Relaxed structures: Ru(0001) on TiC(110) (rock salt structure)

The metal film is strained to fit the substrate, and the learned potential PET-MAD placed it. DFT then relaxed the substrate's upper half and the film's two nearest planes, with the rest of the film rigid.

The substrate's slab alone (36 C and 36 Ti atoms), relaxed in r2SCAN+rVV10:
72
Lattice="3.0553 4.3209 0 -12.2212 8.6417 0 0 0 26.9562" pbc="T T F"
C -3.056 2.162 5.5
C -0.001 2.162 5.5
C -9.167 6.483 5.5
C -6.112 6.483 5.5
C -3.056 6.483 5.5
C -9.167 10.804 5.5
Ti 0.001 0 5.62
Ti -6.11 4.321 5.62
Ti -3.055 4.321 5.62
Ti 0.001 4.321 5.62
Ti -9.165 8.641 5.62
Ti -6.11 8.641 5.62
Ti -1.528 2.16 6.975
Ti 1.527 2.16 6.975
C -4.583 4.321 6.951
C -1.527 4.321 6.951
C 1.528 4.321 6.951
Ti -7.638 6.481 6.975
Ti -4.583 6.481 6.975
Ti -1.528 6.481 6.975
C -10.693 8.642 6.951
C -7.638 8.642 6.951
C -4.583 8.642 6.951
Ti -7.638 10.802 6.975
Ti 0 0 8.559
C -3.055 2.16 8.559
C 0 2.16 8.559
Ti -6.111 4.321 8.559
Ti -3.055 4.321 8.559
Ti 0 4.321 8.559
C -9.166 6.481 8.559
C -6.111 6.481 8.559
C -3.055 6.481 8.559
Ti -9.166 8.642 8.559
Ti -6.111 8.642 8.559
C -9.166 10.802 8.559
Ti -1.527 2.16 10.003
Ti 1.528 2.16 10.003
C -4.583 4.321 10.026
C -1.527 4.321 10.026
C 1.528 4.321 10.026
Ti -7.638 6.481 10.003
Ti -4.583 6.481 10.003
Ti -1.527 6.481 10.003
C -10.693 8.642 10.026
C -7.638 8.642 10.026
C -4.583 8.642 10.026
Ti -7.638 10.802 10.003
Ti 0 0 11.626
C -3.055 2.16 11.639
C 0 2.16 11.639
Ti -6.111 4.321 11.626
Ti -3.055 4.321 11.626
Ti 0 4.321 11.626
C -9.166 6.481 11.639
C -6.11 6.481 11.639
C -3.055 6.481 11.639
Ti -9.166 8.642 11.626
Ti -6.111 8.642 11.626
C -9.166 10.802 11.639
Ti -1.527 2.16 12.959
Ti 1.528 2.16 12.959
Ti -7.638 6.481 12.959
Ti -4.583 6.481 12.959
Ti -1.527 6.481 12.959
Ti -7.638 10.802 12.959
C -4.583 4.321 13.075
C -1.527 4.321 13.075
C 1.528 4.321 13.075
C -10.693 8.642 13.075
C -7.638 8.642 13.075
C -4.583 8.642 13.075

The strained film alone (48 Ru atoms), relaxed in r2SCAN+rVV10:
48
Lattice="3.0553 4.3209 0 -12.2212 8.6417 0 0 0 26.9562" pbc="T T F"
Ru 0.002 1.801 15.58
Ru -2.799 2.161 15.58
Ru 1.53 3.962 15.58
Ru -1.271 4.322 15.58
Ru -4.072 4.682 15.58
Ru -6.872 5.042 15.58
Ru -2.544 6.842 15.58
Ru -5.345 7.202 15.58
Ru -8.146 7.562 15.58
Ru -10.946 7.922 15.58
Ru -6.618 9.723 15.58
Ru -9.418 10.083 15.58
Ru -0.045 0.215 17.591
Ru 1.483 2.375 17.591
Ru -1.318 2.735 17.591
Ru -4.119 3.095 17.591
Ru 0.21 4.895 17.591
Ru -2.591 5.256 17.591
Ru -5.392 5.616 17.591
Ru -8.193 5.976 17.591
Ru -3.864 7.776 17.591
Ru -6.665 8.136 17.591
Ru -9.466 8.496 17.591
Ru -7.938 10.657 17.591
Ru 0.01 1.796 19.686
Ru -2.79 2.157 19.686
Ru 1.538 3.957 19.686
Ru -1.263 4.317 19.686
Ru -4.063 4.677 19.686
Ru -6.864 5.037 19.686
Ru -2.536 6.837 19.686
Ru -5.336 7.198 19.686
Ru -8.137 7.558 19.686
Ru -10.938 7.918 19.686
Ru -6.609 9.718 19.686
Ru -9.41 10.078 19.686
Ru -0.074 0.236 21.814
Ru 1.453 2.397 21.814
Ru -1.347 2.757 21.814
Ru -4.148 3.117 21.814
Ru 0.18 4.917 21.814
Ru -2.621 5.277 21.814
Ru -5.421 5.637 21.814
Ru -8.222 5.997 21.814
Ru -3.894 7.798 21.814
Ru -6.694 8.158 21.814
Ru -9.495 8.518 21.814
Ru -7.967 10.678 21.814
